Relaxed structures from a DFT study of a free-standing (101) film of 12 cation layers cut from polar orthorhombic (Pca21) ZrO2; polar axis c, with 3 H2O taken up on each face and 1 × (H⁺ taken off on the positive face and H⁺ added on the negative face) per 37 Å² cell

They can include metastable forms, forms that only their symmetry keeps from distorting, and reference structures, such as a clean host or a free molecule. Many lattices were held, and may come from another functional. Learned potentials proposed many of the starting structures, and made any amorphous part.

A film (12 H, 54 O and 24 Zr atoms), relaxed in r2SCAN+rVV10:
90
Lattice="5.0622 0 0 0 7.3253 0 0 0 39.4" pbc="T T F"
H 0.565 4.217 7.018
H 0.412 0.169 7.292
H 1.225 6.134 7.518
O 1.188 4.638 7.616
O 1.246 7.163 7.642
H 4.177 1.679 8.726
H 3.358 5.912 8.889
O 4.336 0.916 9.295
O 2.017 2.207 9.586
O 2.663 5.842 9.552
Zr 1.203 4.097 9.653
O 4.409 3.562 9.827
Zr 1.276 0.339 9.876
O 0.333 5.944 10.518
Zr 3.662 2.21 11.225
O 2.67 0.19 11.487
O 2.253 3.97 11.465
O 0.385 1.296 11.61
Zr 3.705 5.56 11.615
O 4.653 3.916 12.443
Zr 1.365 0.317 13.222
O 2.781 2.059 13.218
O 4.68 6.576 13.279
Zr 1.36 3.702 13.442
O 2.327 5.629 13.364
O 0.435 1.989 14.268
Zr 3.723 5.731 15.008
O 2.352 0.179 15.088
O 0.393 4.673 15.145
Zr 3.722 1.834 15.239
O 2.747 3.72 15.192
O 4.709 0.07 15.996
Zr 1.365 3.831 16.845
O 2.747 5.608 16.906
O 2.345 1.823 17.026
O 4.701 2.757 16.963
Zr 1.367 7.254 17.073
O 0.385 5.504 17.838
Zr 3.72 1.937 18.673
O 2.343 3.714 18.738
O 0.377 0.846 18.782
Zr 3.721 5.361 18.898
O 2.742 7.25 18.859
O 4.704 3.605 19.66
Zr 1.363 0.038 20.501
O 2.737 1.817 20.567
O 4.708 6.272 20.614
Zr 1.364 3.465 20.73
O 2.341 5.354 20.689
O 0.374 1.705 21.482
Zr 3.72 5.467 22.328
O 0.372 4.37 22.443
O 2.344 7.247 22.397
O 2.739 3.456 22.52
Zr 3.718 1.566 22.558
O 4.707 7.134 23.311
Zr 1.361 3.57 24.16
O 2.736 5.35 24.223
O 2.335 1.564 24.348
O 4.708 2.47 24.273
Zr 1.366 6.998 24.387
O 0.372 5.238 25.135
Zr 3.717 1.682 25.991
O 0.36 0.561 26.109
O 2.35 3.454 26.053
Zr 3.716 5.1 26.205
O 2.747 7.001 26.168
O 4.712 3.342 26.968
Zr 1.355 7.111 27.815
O 2.676 1.551 27.865
O 2.26 5.14 27.933
O 4.678 5.977 27.966
Zr 1.38 3.205 28.063
O 0.308 1.447 28.83
Zr 3.595 5.262 29.59
O 2.867 3.289 29.694
O 2.388 7.012 29.698
O 0.422 4.243 29.755
Zr 3.655 1.39 29.884
H 0.524 3.693 30.545
H 0.552 6.872 30.583
O 4.656 6.874 30.738
O 4.749 2.325 31.576
H 1.288 1.803 31.687
O 2.182 1.358 31.812
O 3.526 4.727 31.838
H 1.958 0.422 31.864
H 3.929 3.808 31.856
H 4.181 5.346 32.19
H 4.433 1.902 32.382

A film (12 H, 54 O and 24 Zr atoms), relaxed in r2SCAN+rVV10:
90
Lattice="5.0622 0 0 0 7.3253 0 0 0 39.6" pbc="T T F"
H 0.575 4.219 7.004
H 0.409 0.171 7.286
H 1.226 6.137 7.509
O 1.193 4.641 7.605
O 1.245 7.166 7.633
H 4.179 1.684 8.715
H 3.36 5.914 8.879
O 4.337 0.92 9.284
O 2.665 5.846 9.542
O 2.019 2.21 9.576
Zr 1.204 4.101 9.641
O 4.411 3.564 9.811
Zr 1.277 0.342 9.866
O 0.334 5.946 10.506
Zr 3.665 2.215 11.211
O 2.672 0.193 11.475
O 2.256 3.974 11.453
O 0.386 1.298 11.598
Zr 3.706 5.564 11.604
O 4.656 3.918 12.428
Zr 1.367 0.32 13.209
O 2.783 2.062 13.205
O 4.682 6.579 13.267
Zr 1.362 3.705 13.429
O 2.33 5.631 13.352
O 0.438 1.992 14.255
Zr 3.726 5.733 14.996
O 2.355 0.181 15.075
O 0.396 4.676 15.132
Zr 3.724 1.836 15.224
O 2.75 3.723 15.18
O 4.712 0.073 15.984
Zr 1.368 3.832 16.833
O 4.703 2.759 16.949
O 2.751 5.609 16.893
O 2.348 1.825 17.012
Zr 1.37 7.255 17.059
O 0.39 5.505 17.826
Zr 3.724 1.939 18.657
O 2.347 3.716 18.725
O 0.381 0.847 18.767
O 2.746 7.252 18.845
Zr 3.726 5.362 18.886
O 4.709 3.605 19.646
Zr 1.367 0.039 20.483
O 2.741 1.82 20.551
O 4.713 6.273 20.598
Zr 1.369 3.467 20.715
O 2.347 5.355 20.676
O 0.377 1.707 21.465
Zr 3.725 5.466 22.317
O 0.379 4.374 22.431
O 2.349 7.251 22.378
Zr 3.725 1.57 22.539
O 2.742 3.455 22.507
O 4.713 7.135 23.291
Zr 1.37 3.574 24.152
O 2.738 5.352 24.206
O 2.34 1.561 24.339
O 4.71 2.482 24.257
Zr 1.37 6.992 24.362
O 0.371 5.235 25.126
Zr 3.721 1.68 25.966
O 2.36 3.469 26.047
O 0.351 0.555 26.065
Zr 3.735 5.097 26.221
O 2.737 6.978 26.167
O 4.738 3.33 26.97
O 2.681 1.587 27.817
Zr 1.328 7.085 27.773
O 4.686 5.948 27.947
O 2.261 5.088 27.997
Zr 1.386 3.193 28.064
O 0.319 1.431 28.77
O 2.427 7.06 29.535
Zr 3.568 5.247 29.675
Zr 3.671 1.319 29.796
O 2.905 3.222 29.78
O 0.369 4.16 29.952
H 1.047 4.651 30.473
H 0.604 6.807 30.646
O 4.7 6.838 30.648
H 0.159 3.018 31.03
O 4.933 2.191 31.537
O 2.387 5.428 31.465
H 0.683 1.675 31.691
H 2.469 7.132 31.849
O 2.486 0.811 31.879
H 2.481 4.741 32.131
H 3.081 1.057 32.596

A film (12 H, 54 O and 24 Zr atoms), relaxed in r2SCAN+rVV10:
90
Lattice="5.0622 0 0 0 7.3253 0 0 0 40.7" pbc="T T F"
H 0.564 4.221 6.985
H 0.409 0.173 7.269
H 1.222 6.138 7.491
O 1.187 4.641 7.584
O 1.243 7.166 7.618
H 4.175 1.679 8.698
H 3.359 5.915 8.859
O 4.334 0.918 9.271
O 2.664 5.844 9.522
O 2.017 2.209 9.557
Zr 1.204 4.099 9.619
O 4.411 3.562 9.795
Zr 1.276 0.34 9.851
O 0.333 5.944 10.488
Zr 3.664 2.212 11.194
O 2.254 3.971 11.433
O 2.671 0.19 11.459
O 0.385 1.297 11.583
Zr 3.705 5.561 11.584
O 4.653 3.916 12.411
Zr 1.365 0.318 13.195
O 2.781 2.059 13.188
O 4.681 6.576 13.248
O 2.328 5.628 13.334
Zr 1.36 3.702 13.408
O 0.436 1.99 14.238
Zr 3.724 5.73 14.977
O 2.354 0.179 15.058
O 0.394 4.673 15.113
Zr 3.723 1.834 15.209
O 2.748 3.72 15.161
O 4.711 0.07 15.966
Zr 1.366 3.83 16.814
O 4.702 2.757 16.932
O 2.749 5.607 16.875
O 2.346 1.822 16.996
Zr 1.368 7.253 17.043
O 0.388 5.503 17.808
Zr 3.722 1.936 18.642
O 2.344 3.714 18.707
O 0.378 0.844 18.75
O 2.743 7.249 18.828
Zr 3.722 5.361 18.867
O 4.706 3.604 19.628
Zr 1.364 0.037 20.469
O 2.738 1.817 20.534
O 4.709 6.272 20.582
Zr 1.366 3.464 20.695
O 2.343 5.354 20.658
O 0.374 1.704 21.446
Zr 3.722 5.465 22.298
O 0.376 4.37 22.411
O 2.346 7.247 22.364
Zr 3.721 1.565 22.521
O 2.742 3.455 22.487
O 4.71 7.134 23.278
Zr 1.366 3.573 24.127
O 4.714 2.467 24.235
O 2.737 5.349 24.188
O 2.335 1.566 24.318
Zr 1.369 6.994 24.355
O 0.371 5.236 25.103
Zr 3.723 1.683 25.947
O 2.355 3.468 26.024
O 0.355 0.545 26.081
O 2.747 6.994 26.132
Zr 3.725 5.104 26.188
O 4.715 3.336 26.933
O 2.669 1.543 27.801
Zr 1.361 7.107 27.781
O 2.261 5.159 27.927
Zr 1.393 3.211 28.028
O 4.684 5.965 27.954
O 0.342 1.449 28.797
O 2.873 3.287 29.595
Zr 3.597 5.253 29.601
O 2.406 7.042 29.703
Zr 3.677 1.376 29.795
O 0.396 4.182 29.76
H 0.648 6.886 30.527
H 0.669 3.789 30.597
O 4.744 6.878 30.657
O 3.814 2.098 31.726
O 3.249 4.686 31.766
H 3.422 3.703 31.896
H 4.628 6.818 32.276
H 4.035 1.514 32.46
H 3.633 5.213 32.499
O 4.366 6.698 33.233
H 0.128 6.586 33.715
